Relaxed point defects in BN4S4F3 (P21/c)

Each is one defect in a periodic cell, named by the atoms that it adds and removes. Nearby atoms may have rearranged, and its site needn't be the most stable one. Unless it was free, the lattice is the bulk crystal's, which may come from another functional.

B in place of one F atom (B9F23N32S32, charge -2), loosely relaxed in r2SCAN+rVV10:
96
Lattice="5.9682 0 -10.589 6.8904 -10.1225 -0.0413 -6.8904 -10.1225 0.0413" pbc="T T T"
S 1.454 -6.902 -10.493
N 7.226 -15.925 -10.241
S 8.798 -6.686 -10.135
N 7.666 -5.618 -9.814
S 7.994 -10.919 -9.706
F 5.862 -18.404 -9.567
S 1.452 -10.739 -9.556
F 5.785 -8.33 -9.546
S 6.367 -15.392 -9.059
N 2.072 -7.521 -9.056
N 9.784 -7.129 -9.024
N 6.615 -10.518 -8.886
N -0.071 -10.411 -8.887
S 6.471 -5.39 -8.803
N 9.243 -10.891 -8.716
S 5.714 -11.836 -8.412
B 6.282 -9.05 -8.448
B -0.357 -8.926 -8.438
S 3.305 -6.586 -8.375
S -0.875 -11.728 -8.29
N 2.575 -10.543 -8.328
F 8.581 -13.713 -8.162
F 3.956 -14.094 -8.112
F 1.725 -13.537 -8.104
F 7.468 -8.436 -8.014
B 1.172 -8.161 -8.012
N 6.549 -15.925 -7.589
S 3.285 -16.889 -7.495
B 2.779 -14.049 -7.365
F 5.35 -9.138 -7.43
F -1.298 -8.994 -7.37
F 3.835 -3.939 -7.399
N 6.69 -5.597 -7.286
S 9.506 -10.758 -7.194
N 2.339 -5.776 -7.18
S 2.328 -9.52 -7.14
B 2.484 -4.229 -7.146
N 2.438 -15.555 -6.994
N 6.067 -12.173 -6.909
N -0.47 -12.016 -6.759
S 0.93 -6.55 -6.794
S 1.012 -15.912 -6.228
F 2.943 -13.333 -6.178
N 8.283 -10.785 -6.189
N 1.284 -10.068 -5.906
F 2.1 -3.744 -5.883
S 7.057 -11.721 -5.806
S 0.421 -11.345 -5.667
S 5.785 -8.532 -4.691
F 3.094 -16.949 -4.57
S -1.058 -8.283 -4.617
S 5.009 -14.451 -4.482
S 4.938 -4.357 -4.511
N 4.651 -9.585 -4.36
N -2.172 -9.391 -4.446
F 2.933 -6.941 -4.389
N 3.605 -14.778 -3.653
S -3.447 -9.724 -3.575
N 6.741 -8.069 -3.561
N 3.58 -4.725 -3.64
N -0.702 -14.524 -3.485
B 3.189 -16.256 -3.355
S 3.414 -9.745 -3.394
N -0.197 -7.88 -3.399
N -0.645 -4.489 -3.448
B 3.225 -6.202 -3.248
S 2.719 -3.375 -3.208
S 2.816 -13.453 -3.039
F 7.729 -11.161 -2.903
F 1.96 -16.213 -2.703
F -1.298 -11.758 -2.727
F 5.546 -11.868 -2.636
F 4.336 -6.777 -2.606
F 0.905 -11.081 -2.524
F -2.723 -6.753 -2.529
F 2.137 -6.132 -2.376
S 0.185 -18.549 -2.011
S -0.452 -14.658 -1.96
B 6.655 -11.261 -2.017
N -3.39 -9.639 -2.03
B -0.337 -11.152 -1.903
N 3.626 -9.606 -1.863
S 0.067 -8.331 -1.897
S -0.354 -4.684 -1.942
N -3.815 -13.097 -1.674
N 6.257 -9.798 -1.608
N 3.175 -13.276 -1.497
N -0.793 -9.702 -1.55
N -1.664 -14.548 -0.952
S -2.305 -9.457 -0.877
N -1.53 -4.646 -0.891
S 4.831 -9.485 -0.825
F 0.094 -1.877 -0.844
F -0.25 -11.901 -0.714
S -2.822 -13.535 -0.568
S 4.169 -13.851 -0.45

B in place of one F atom (B9F23N32S32, charge +1, atomic moments summing to 0.6 μB), loosely relaxed in r2SCAN+rVV10:
96
Lattice="5.9682 0 -10.589 6.8904 -10.1225 -0.0413 -6.8904 -10.1225 0.0413" pbc="T T T"
S 8.69 -6.56 -10.24
S 1.88 -6.819 -10.102
N 7.598 -15.911 -9.876
F 6.192 -8.403 -9.812
N 7.519 -5.585 -9.808
S 8.399 -10.772 -9.631
S 0.685 -10.592 -9.442
N 9.721 -7.008 -9.185
F 5.04 -18.745 -8.892
S 6.349 -15.709 -8.923
N 6.949 -10.503 -8.863
N 2.769 -7.287 -8.918
N 9.648 -10.536 -8.654
S 6.368 -5.536 -8.725
N 1.999 -10.445 -8.563
B 6.453 -9.029 -8.581
N -0.663 -10.669 -8.456
S 6.081 -11.822 -8.36
F 3.998 -14.073 -8.234
F 8.628 -13.555 -8.185
F 3.898 -4.233 -8.16
S 5.77 -2.099 -8.172
F 1.796 -13.404 -8.107
F 7.477 -8.346 -7.92
B -1.272 -9.368 -7.816
F 5.298 -9.11 -7.808
S 3.27 -16.827 -7.655
N 6.535 -15.782 -7.391
B 2.859 -14.02 -7.436
S 3.066 -6.917 -7.403
B 2.738 -4.082 -7.412
F -0.158 -8.622 -7.343
N 6.72 -5.658 -7.223
N 2.464 -15.501 -7.08
S 9.804 -10.697 -7.085
S 2.423 -10.473 -7.075
N 2.265 -5.517 -7.018
N 6.442 -12.153 -6.858
N -0.58 -12.624 -6.691
B -2.471 -9.693 -6.493
S 0.808 -5.732 -6.27
S 1.089 -15.846 -6.216
F 3.104 -13.327 -6.24
F 2.971 -3.346 -6.235
N 8.539 -10.606 -6.097
N 1.331 -10.839 -5.985
S 7.456 -11.754 -5.758
S 0.399 -12.063 -5.623
N -2.303 -9.377 -5.075
S -1.065 -8.122 -4.891
S 5.841 -8.393 -4.831
N 4.719 -9.474 -4.562
F 3.188 -16.877 -4.517
F 2.87 -6.872 -4.483
S 4.933 -4.417 -4.469
S 5.122 -14.379 -4.396
S -3.647 -9.504 -3.932
N 6.743 -7.915 -3.663
N 3.689 -14.703 -3.624
S 3.476 -9.699 -3.609
N -0.355 -8.066 -3.563
N 3.519 -4.696 -3.644
N -0.73 -14.682 -3.426
B 3.289 -16.172 -3.293
B 3.111 -6.168 -3.291
N -0.579 -4.417 -3.308
S 2.858 -13.349 -3.152
S 2.74 -3.311 -3.176
F -1.225 -11.86 -2.802
F 5.686 -11.696 -2.837
F 0.942 -11.056 -2.803
F 0.996 -0.866 -2.759
F 2.081 -16.152 -2.61
F 4.177 -6.776 -2.618
N -3.222 -9.566 -2.485
F -2.6 -6.669 -2.488
F 1.96 -6.121 -2.506
S 0.161 -18.381 -2.102
B -0.213 -11.247 -2.058
B 6.694 -11.1 -2.073
N 3.636 -9.545 -2.08
S 0.039 -8.4 -2.086
S -0.47 -14.799 -1.904
S -0.371 -4.569 -1.781
N -0.747 -9.789 -1.668
N 6.261 -9.64 -1.679
N -3.751 -13.044 -1.649
N 3.207 -12.993 -1.648
S -2.318 -9.607 -1.208
S 4.774 -9.37 -0.984
N -1.664 -14.589 -0.888
F 0.025 -11.943 -0.879
F -0.025 -1.718 -0.857
N -1.599 -4.402 -0.8
S -2.767 -13.507 -0.541
S 4.16 -13.464 -0.52

B in place of one F atom (B9F23N32S32, charge -1, atomic moments summing to 0.6 μB), loosely relaxed in r2SCAN+rVV10:
96
Lattice="5.9682 0 -10.589 6.8904 -10.1225 -0.0413 -6.8904 -10.1225 0.0413" pbc="T T T"
S 1.439 -6.897 -10.478
N 7.203 -15.928 -10.23
S 8.789 -6.674 -10.123
N 7.652 -5.611 -9.805
S 8.06 -10.883 -9.688
F 5.807 -8.336 -9.563
F 5.842 -18.424 -9.541
S 1.357 -10.851 -9.498
S 6.342 -15.398 -9.051
N 2.049 -7.54 -9.044
N 9.771 -7.106 -9.004
N 6.655 -10.518 -8.9
N -0.125 -10.446 -8.836
S 6.454 -5.404 -8.794
N 9.277 -10.859 -8.664
B 6.279 -9.059 -8.456
S 5.782 -11.859 -8.448
N 2.511 -10.464 -8.441
B -0.385 -8.934 -8.414
S -0.995 -11.75 -8.284
S 3.279 -6.605 -8.349
F 8.565 -13.715 -8.189
F 3.931 -14.053 -8.107
F 1.697 -13.492 -8.081
F 7.434 -8.431 -7.971
B 1.145 -8.153 -8.001
N 6.529 -15.942 -7.588
S 3.27 -16.856 -7.477
F 5.303 -9.182 -7.481
B 2.761 -14.02 -7.351
F 3.814 -3.925 -7.398
F -1.295 -8.999 -7.329
N 6.681 -5.597 -7.276
N 2.316 -5.77 -7.178
B 2.462 -4.218 -7.161
S 9.51 -10.742 -7.137
S 2.287 -9.575 -7.097
N 2.421 -15.519 -6.983
N 6.092 -12.178 -6.93
N -0.589 -12.037 -6.755
S 0.916 -6.542 -6.775
S 1.001 -15.887 -6.211
F 2.925 -13.291 -6.169
N 8.267 -10.764 -6.155
N 1.255 -10.171 -5.96
F 2.055 -3.737 -5.904
S 7.044 -11.716 -5.802
S 0.328 -11.397 -5.682
S 5.779 -8.522 -4.737
F 3.13 -16.955 -4.558
S -1.087 -8.291 -4.589
S 5.036 -14.447 -4.467
S 4.926 -4.378 -4.54
N 4.666 -9.595 -4.398
N -2.189 -9.41 -4.378
F 2.907 -6.957 -4.409
N 3.57 -4.742 -3.665
N 3.628 -14.778 -3.649
N 6.733 -8.049 -3.612
N -0.706 -14.548 -3.524
S -3.453 -9.675 -3.471
S 3.435 -9.766 -3.425
N -0.175 -7.891 -3.408
N -0.623 -4.474 -3.431
B 3.218 -16.257 -3.346
B 3.21 -6.219 -3.268
S 2.726 -3.388 -3.214
S 2.832 -13.452 -3.054
F 7.761 -11.147 -2.892
F 1.987 -16.218 -2.698
F -1.279 -11.756 -2.74
F 5.584 -11.868 -2.609
F 0.934 -11.092 -2.61
F 4.324 -6.797 -2.635
F -2.693 -6.748 -2.512
F 2.128 -6.146 -2.389
S 0.189 -18.518 -2.064
S -0.43 -14.692 -2.006
B 6.686 -11.235 -2.008
B -0.283 -11.173 -1.943
N -3.332 -9.588 -1.93
N 3.643 -9.606 -1.897
S 0.138 -8.337 -1.92
S -0.343 -4.661 -1.923
N -3.785 -13.12 -1.68
N 6.273 -9.766 -1.634
N -0.711 -9.715 -1.559
N 3.19 -13.252 -1.517
N -1.628 -14.584 -0.978
S 4.842 -9.455 -0.858
N -1.524 -4.616 -0.875
F -0.161 -11.925 -0.764
S -2.181 -9.447 -0.839
F 0.135 -1.817 -0.811
S -2.78 -13.572 -0.589
S 4.179 -13.805 -0.456

N in place of one B atom (B7F24N33S32, charge +2), loosely relaxed in r2SCAN+rVV10:
96
Lattice="5.9682 0 -10.589 6.8904 -10.1225 -0.0413 -6.8904 -10.1225 0.0413" pbc="T T T"
S 8.881 -6.799 -9.996
S 1.983 -6.627 -10.039
N 7.764 -15.655 -9.804
N 7.741 -5.726 -9.755
S 8.027 -10.729 -9.697
F 5.803 -8.296 -9.667
S 1.444 -10.911 -9.62
F 5.936 -18.527 -9.545
N 0.099 -11.536 -9.224
S 6.52 -15.377 -8.867
N 6.568 -10.477 -8.949
N 2.834 -7.162 -8.853
S 6.454 -5.51 -8.876
N 9.747 -7.232 -8.78
S 5.765 -11.878 -8.579
N 9.189 -10.598 -8.613
N 2.447 -10.602 -8.46
B 6.109 -9.037 -8.519
S 5.943 -2.214 -8.456
F 3.864 -14.264 -8.186
N -1.03 -8.297 -8.12
F 3.917 -4.063 -8.15
F 1.71 -13.44 -8.017
F 8.633 -13.431 -7.998
F -1.693 -9.478 -7.782
F 0.302 -8.612 -7.761
F 7.155 -8.402 -7.838
F 4.983 -9.192 -7.699
N 6.647 -15.597 -7.336
B 2.774 -14.104 -7.349
S 3.157 -6.795 -7.341
N 6.561 -5.53 -7.327
B 2.809 -3.938 -7.308
S 3.084 -16.932 -7.228
N 6.041 -12.273 -7.066
S 9.31 -10.503 -7.07
N 2.283 -15.52 -6.908
N -0.767 -12.32 -6.86
S 2.613 -10.562 -6.911
N 2.372 -5.4 -6.911
S 0.81 -15.741 -6.181
F 3.082 -13.337 -6.217
N 8.053 -10.726 -6.153
S 0.9 -5.667 -6.203
F 3.126 -3.221 -6.151
N 1.416 -10.993 -6.023
S 6.932 -11.812 -5.885
S 0.095 -11.742 -5.688
S 5.744 -8.36 -4.815
S -1.031 -8.308 -4.659
N -2.117 -9.455 -4.46
N 4.601 -9.422 -4.524
F 2.832 -16.971 -4.353
S 5.046 -14.538 -4.377
F 2.815 -6.807 -4.329
S 5.034 -4.376 -4.334
N 6.704 -7.941 -3.676
N 3.593 -14.793 -3.619
S -3.404 -9.707 -3.564
N 3.596 -4.647 -3.562
S 3.402 -9.63 -3.516
N -0.104 -7.887 -3.495
N -0.655 -14.631 -3.258
N -0.661 -4.564 -3.282
B 3.16 -16.244 -3.198
S 2.791 -13.4 -3.214
B 3.177 -6.116 -3.163
F 7.767 -11.045 -3.121
S 2.76 -3.279 -3.139
F 5.569 -11.745 -2.953
F 0.831 -11.025 -2.999
F -1.326 -11.777 -2.728
F 4.278 -6.753 -2.58
F -2.651 -6.755 -2.524
F 2.069 -16.125 -2.344
B 6.666 -11.199 -2.283
F 2.113 -6.019 -2.273
S 0.192 -18.484 -2.158
B -0.234 -11.163 -2.103
N -3.269 -9.584 -2.026
N 3.633 -9.576 -1.991
S 0.194 -8.323 -2.007
N 6.285 -9.756 -1.759
S -0.495 -4.677 -1.75
S -0.462 -14.767 -1.73
N 3.139 -12.968 -1.733
N -0.652 -9.708 -1.657
N -3.786 -13.02 -1.597
F 0.081 -1.879 -1.139
F 0.124 -11.9 -0.976
S 4.848 -9.507 -0.966
S -2.114 -9.426 -0.941
N -1.711 -14.575 -0.775
N -1.727 -4.413 -0.793
S 4.074 -13.409 -0.581
S -2.828 -13.497 -0.471

N in place of one B atom (B7F24N33S32, charge -2), loosely relaxed in r2SCAN+rVV10:
96
Lattice="5.9682 0 -10.589 6.8904 -10.1225 -0.0413 -6.8904 -10.1225 0.0413" pbc="T T T"
F 0.892 -8.02 -10.531
S 1.98 -6.496 -10.243
S 8.575 -6.668 -10.106
N 7.669 -15.617 -9.865
S 7.937 -10.803 -9.723
F 5.949 -8.275 -9.671
N 7.497 -5.583 -9.705
S 1.195 -10.878 -9.575
N 9.589 -7.193 -9.053
N 2.969 -6.857 -9.141
S 6.348 -15.88 -9.036
N 6.53 -10.49 -8.903
N -0.325 -10.689 -8.833
N 9.161 -10.711 -8.704
N -0.654 -9.353 -8.705
S 6.31 -5.355 -8.672
S 5.679 -11.844 -8.45
N 2.347 -10.608 -8.503
B 6.143 -9.023 -8.506
F 3.798 -14.226 -8.328
S 5.686 -1.85 -8.154
F 4.935 -19.453 -8.138
F 3.676 -3.972 -8.145
F 1.668 -13.45 -7.874
F 8.368 -13.439 -7.922
F 7.196 -8.446 -7.779
F 4.984 -9.093 -7.743
S 3.123 -16.967 -7.515
N 6.454 -15.983 -7.483
F 0.144 -8.838 -7.538
S 3.07 -6.784 -7.513
B 2.783 -14.135 -7.376
B 2.569 -3.979 -7.296
S 9.376 -10.616 -7.17
N 6.586 -5.525 -7.154
N 2.352 -15.596 -7.01
S 2.619 -10.535 -6.969
N 2.183 -5.451 -6.996
N 5.986 -12.173 -6.928
N -0.829 -12.151 -6.572
S 0.717 -5.816 -6.343
F 3.235 -13.482 -6.224
N 8.163 -10.742 -6.174
S 0.953 -15.852 -6.15
F 2.885 -3.308 -6.094
N 1.531 -10.903 -5.915
S 6.963 -11.709 -5.813
S 0.198 -11.641 -5.502
S 5.606 -8.585 -4.804
S -0.9 -8.621 -4.699
F 3.184 -16.922 -4.581
N -2.173 -9.542 -4.47
S 5.198 -14.458 -4.407
F 2.882 -6.855 -4.433
S 5.033 -4.384 -4.434
N 4.465 -9.548 -4.271
N 6.702 -8.073 -3.833
N 3.739 -14.75 -3.671
S -3.462 -9.73 -3.586
N 3.605 -4.68 -3.649
N -0.055 -8.101 -3.505
B 3.307 -16.226 -3.369
N -0.653 -14.625 -3.356
B 3.201 -6.145 -3.276
N -0.526 -4.5 -3.289
S 2.883 -13.4 -3.237
S 2.775 -3.309 -3.223
S 3.388 -9.648 -3.126
F 0.942 -1.041 -2.915
F 2.087 -16.163 -2.7
F -1.341 -11.817 -2.681
F 5.623 -11.728 -2.665
F 4.3 -6.764 -2.654
F 0.866 -11.15 -2.566
F -2.593 -6.726 -2.564
F 2.112 -6.065 -2.408
S 0.353 -18.452 -2.315
B 6.758 -11.152 -2.07
N -3.387 -9.612 -2.047
B -0.352 -11.206 -1.891
S 0.117 -8.403 -1.942
S -0.462 -14.759 -1.824
S -0.369 -4.628 -1.753
N -3.807 -13.09 -1.662
N 3.181 -13.032 -1.718
N 6.464 -9.656 -1.706
N 3.801 -9.429 -1.643
N -0.777 -9.748 -1.542
N -1.714 -14.616 -0.87
S -2.286 -9.471 -0.897
F 0.149 -1.736 -0.855
S 5.141 -9.271 -0.783
N -1.602 -4.379 -0.801
F -0.226 -11.953 -0.707
S 4.118 -13.473 -0.564
S -2.866 -13.582 -0.531

N in place of one B atom (B7F24N33S32, charge +1, atomic moments summing to 0.6 μB), loosely relaxed in r2SCAN+rVV10:
96
Lattice="5.9682 0 -10.589 6.8904 -10.1225 -0.0413 -6.8904 -10.1225 0.0413" pbc="T T T"
S 8.901 -6.795 -10.008
S 1.987 -6.648 -10.027
N 7.769 -15.668 -9.806
N 7.758 -5.729 -9.771
S 8.034 -10.75 -9.695
F 5.834 -8.297 -9.66
F 5.95 -18.526 -9.562
S 1.438 -10.871 -9.639
N 0.032 -11.485 -9.249
S 6.517 -15.381 -8.883
N 6.585 -10.482 -8.936
S 6.463 -5.523 -8.888
N 2.83 -7.178 -8.835
N 9.775 -7.248 -8.803
S 5.767 -11.875 -8.558
N 9.209 -10.628 -8.622
B 6.157 -9.031 -8.511
N 2.461 -10.555 -8.435
S 5.922 -2.114 -8.426
N 5.851 -18.378 -8.18
F 3.856 -14.299 -8.238
F 3.887 -4.117 -8.176
F 1.714 -13.458 -8
F 8.615 -13.45 -8.015
F 7.231 -8.405 -7.865
F -1.705 -9.422 -7.763
F 5.059 -9.156 -7.659
F 0.27 -8.572 -7.729
B 2.786 -14.121 -7.368
N 6.623 -15.59 -7.349
S 3.133 -6.814 -7.321
N 6.568 -5.565 -7.341
B 2.793 -3.964 -7.328
S 3.097 -16.953 -7.243
N 6.058 -12.277 -7.053
S 9.335 -10.532 -7.08
N 2.295 -15.543 -6.921
N -0.802 -12.302 -6.853
S 2.604 -10.534 -6.898
N 2.343 -5.414 -6.911
S 0.817 -15.764 -6.193
F 3.153 -13.383 -6.24
N 8.082 -10.737 -6.152
S 0.867 -5.665 -6.205
F 3.116 -3.237 -6.18
N 1.44 -10.988 -5.998
S 6.961 -11.827 -5.876
S 0.103 -11.788 -5.632
S 5.772 -8.339 -4.791
S -1.068 -8.334 -4.665
N 4.623 -9.392 -4.508
F 2.829 -16.955 -4.351
S 5.053 -14.529 -4.372
N -2.189 -9.432 -4.436
S 5.044 -4.379 -4.364
F 2.806 -6.812 -4.348
N 3.598 -14.78 -3.613
N 6.728 -7.934 -3.642
N 3.602 -4.654 -3.593
S -3.449 -9.671 -3.505
S 3.406 -9.613 -3.528
N -0.122 -7.906 -3.516
N -0.653 -14.637 -3.277
N -0.661 -4.57 -3.267
B 3.165 -16.231 -3.198
S 2.792 -13.384 -3.215
B 3.174 -6.11 -3.188
S 2.784 -3.271 -3.178
F 7.752 -11.048 -3.134
F 5.547 -11.727 -2.995
F 0.867 -11.037 -2.908
F -1.314 -11.774 -2.717
F 4.272 -6.755 -2.603
F -2.644 -6.746 -2.529
F 2.078 -16.112 -2.336
B 6.646 -11.209 -2.302
F 2.11 -6.004 -2.298
S 0.196 -18.499 -2.125
B -0.237 -11.161 -2.065
N -3.287 -9.56 -1.972
N 3.628 -9.565 -2
S 0.183 -8.322 -2.017
N 6.277 -9.771 -1.756
S -0.476 -14.764 -1.746
N 3.142 -12.962 -1.729
S -0.501 -4.692 -1.734
N -3.775 -13.013 -1.634
N -0.657 -9.704 -1.644
F 0.04 -1.919 -1.182
S 4.838 -9.523 -0.97
F 0.071 -11.895 -0.915
S -2.112 -9.417 -0.905
N -1.723 -14.571 -0.793
N -1.743 -4.429 -0.79
S 4.072 -13.412 -0.574
S -2.837 -13.487 -0.492

N in place of one B atom (B7F24N33S32, charge -1, atomic moments summing to 0.6 μB), loosely relaxed in r2SCAN+rVV10:
96
Lattice="5.9682 0 -10.589 6.8904 -10.1225 -0.0413 -6.8904 -10.1225 0.0413" pbc="T T T"
F 1.01 -8.039 -10.551
S 2.011 -6.48 -10.225
S 8.588 -6.707 -10.106
N 7.68 -15.626 -9.859
S 7.939 -10.842 -9.716
F 5.928 -8.323 -9.688
N 7.496 -5.631 -9.709
S 1.197 -10.897 -9.593
N 3.003 -6.829 -9.117
S 6.373 -15.915 -9.02
N 9.596 -7.209 -9.036
N -0.324 -10.689 -8.855
N 6.534 -10.524 -8.899
N 9.162 -10.729 -8.704
N -0.638 -9.349 -8.716
S 6.304 -5.458 -8.672
N 2.354 -10.614 -8.53
B 6.149 -9.052 -8.514
S 5.701 -11.888 -8.45
F 3.801 -14.238 -8.306
F 4.912 -19.436 -8.241
S 5.69 -1.849 -8.18
F 3.754 -3.976 -8.071
F 8.435 -13.442 -7.97
F 1.653 -13.488 -7.892
F 7.22 -8.464 -7.822
F 5.011 -9.122 -7.724
S 3.132 -16.987 -7.502
N 6.48 -15.979 -7.464
F 0.083 -8.887 -7.486
S 3.082 -6.785 -7.485
B 2.769 -14.15 -7.374
B 2.606 -3.972 -7.277
S 9.386 -10.617 -7.174
N 6.596 -5.616 -7.159
N 2.348 -15.619 -7.008
S 2.625 -10.534 -6.991
N 2.21 -5.438 -6.971
N 6.034 -12.234 -6.943
N -0.813 -12.188 -6.606
S 0.737 -5.783 -6.319
F 3.189 -13.497 -6.211
N 8.161 -10.738 -6.186
S 0.957 -15.903 -6.15
F 2.857 -3.274 -6.072
N 1.535 -10.93 -5.94
S 7.009 -11.769 -5.83
S 0.245 -11.735 -5.54
S 5.599 -8.505 -4.801
S -0.965 -8.469 -4.692
F 3.185 -16.914 -4.546
N -2.146 -9.504 -4.492
S 5.15 -14.429 -4.386
F 2.866 -6.879 -4.374
S 5.003 -4.386 -4.431
N 4.495 -9.54 -4.322
N 6.67 -8.014 -3.794
N 3.71 -14.739 -3.626
S -3.442 -9.703 -3.61
N 3.583 -4.686 -3.631
N -0.111 -8.007 -3.487
N -0.681 -14.615 -3.357
B 3.291 -16.221 -3.328
N -0.56 -4.454 -3.286
S 2.861 -13.391 -3.178
S 3.39 -9.662 -3.201
B 3.175 -6.144 -3.23
S 2.771 -3.304 -3.207
F 7.826 -11.126 -2.984
F 2.069 -16.172 -2.666
F -1.339 -11.788 -2.716
F 5.622 -11.728 -2.708
F 0.871 -11.119 -2.587
F 4.269 -6.75 -2.587
F -2.601 -6.708 -2.522
F 2.08 -6.044 -2.371
S 0.31 -18.435 -2.286
B 6.749 -11.148 -2.103
N -3.374 -9.571 -2.074
S 0.09 -8.367 -1.952
B -0.352 -11.185 -1.923
S -0.474 -14.741 -1.826
S -0.363 -4.58 -1.758
N -3.803 -13.073 -1.652
N 3.196 -13.021 -1.67
N 6.429 -9.661 -1.718
N 3.77 -9.46 -1.709
N -0.787 -9.723 -1.577
N -1.718 -14.602 -0.859
S -2.287 -9.42 -0.924
F 0.141 -1.742 -0.894
S 5.085 -9.303 -0.819
N -1.587 -4.368 -0.785
F -0.237 -11.923 -0.733
S -2.858 -13.558 -0.521
S 4.148 -13.454 -0.527

N in place of one S atom (B8F24N33S31, charge +1), loosely relaxed in r2SCAN+rVV10:
96
Lattice="5.9682 0 -10.589 6.8904 -10.1225 -0.0413 -6.8904 -10.1225 0.0413" pbc="T T T"
S 1.917 -6.764 -10.096
S 8.669 -6.692 -10.023
N 7.702 -15.777 -9.879
F 5.986 -18.463 -9.796
S 7.852 -10.731 -9.819
S 1.204 -10.826 -9.684
F 5.781 -8.232 -9.725
N 7.531 -5.659 -9.573
N 6.466 -10.423 -8.975
N 2.866 -7.205 -8.951
N 9.735 -7.129 -8.991
S 6.449 -15.567 -8.923
N -0.249 -10.523 -8.943
N 9.112 -10.64 -8.846
N 2.375 -10.675 -8.618
B -0.659 -9.05 -8.571
B 6.104 -8.958 -8.565
S 5.679 -11.805 -8.494
S 5.812 -1.761 -8.539
S 6.411 -5.52 -8.445
F 3.877 -4.05 -8.26
F 8.574 -13.489 -8.166
F 3.972 -14.059 -8.048
F 7.229 -8.367 -7.967
F 1.744 -13.474 -7.948
F 0.402 -8.438 -7.894
F -1.799 -9.125 -7.775
F 5.031 -9.019 -7.681
S 3.312 -16.877 -7.479
S 3.195 -6.808 -7.452
N 6.629 -15.729 -7.395
B 2.744 -3.967 -7.434
B 2.825 -14.047 -7.256
S 9.409 -10.511 -7.328
S 2.542 -10.539 -7.086
N 2.481 -15.554 -6.951
N -0.775 -12.268 -6.989
N 6.099 -12.161 -7.011
N 6.765 -5.688 -6.953
N 2.361 -5.438 -7.041
N 8.229 -10.653 -6.29
S 0.914 -5.767 -6.303
F 3.004 -3.242 -6.27
N 1.287 -10.731 -6.142
S 1.185 -15.945 -6.01
F 2.997 -13.38 -6.046
S 7.093 -11.696 -5.919
S 0.165 -11.808 -5.848
S -1.062 -8.444 -4.85
S 5.724 -8.431 -4.792
N -2.256 -9.442 -4.574
F 3.495 -16.344 -4.46
N 4.602 -9.517 -4.511
N 5.591 -14.326 -4.432
S 4.924 -4.467 -4.421
F 2.724 -6.857 -4.31
N -0.358 -4.336 -3.812
N -0.12 -8.035 -3.691
S -3.493 -9.636 -3.602
N 6.672 -8.012 -3.639
N 3.511 -4.691 -3.588
S 3.388 -9.751 -3.534
N -0.739 -14.771 -3.38
B 3.046 -6.135 -3.157
B 3.411 -16.275 -3.086
F 7.733 -11.12 -3.068
S 2.789 -3.274 -3.12
F -1.305 -11.814 -2.898
F 0.914 -11.18 -2.903
F 5.56 -11.889 -2.805
F 2.197 -16.744 -2.605
N 3.499 -14.778 -2.57
S 2.662 -13.543 -2.492
F -2.396 -6.805 -2.456
F 4.1 -6.782 -2.5
F 1.941 -5.97 -2.314
B -0.264 -11.251 -2.159
B 6.661 -11.263 -2.197
S 0.197 -8.421 -2.188
S 0.15 -18.556 -2.117
N -3.286 -9.58 -2.069
N 3.595 -9.65 -2.002
S -0.498 -14.93 -1.853
N 6.229 -9.82 -1.753
N -0.656 -9.776 -1.749
N -3.689 -13.049 -1.592
N 3.161 -12.661 -1.264
F -0.071 -12.004 -0.991
S -2.115 -9.519 -1.002
S 4.799 -9.541 -0.968
F 0.133 -1.892 -1.023
N -1.828 -4.318 -0.903
N -1.675 -14.69 -0.833
S -0.648 -5.252 -0.802
S -2.741 -13.565 -0.478
S 4.397 -13.086 -0.385
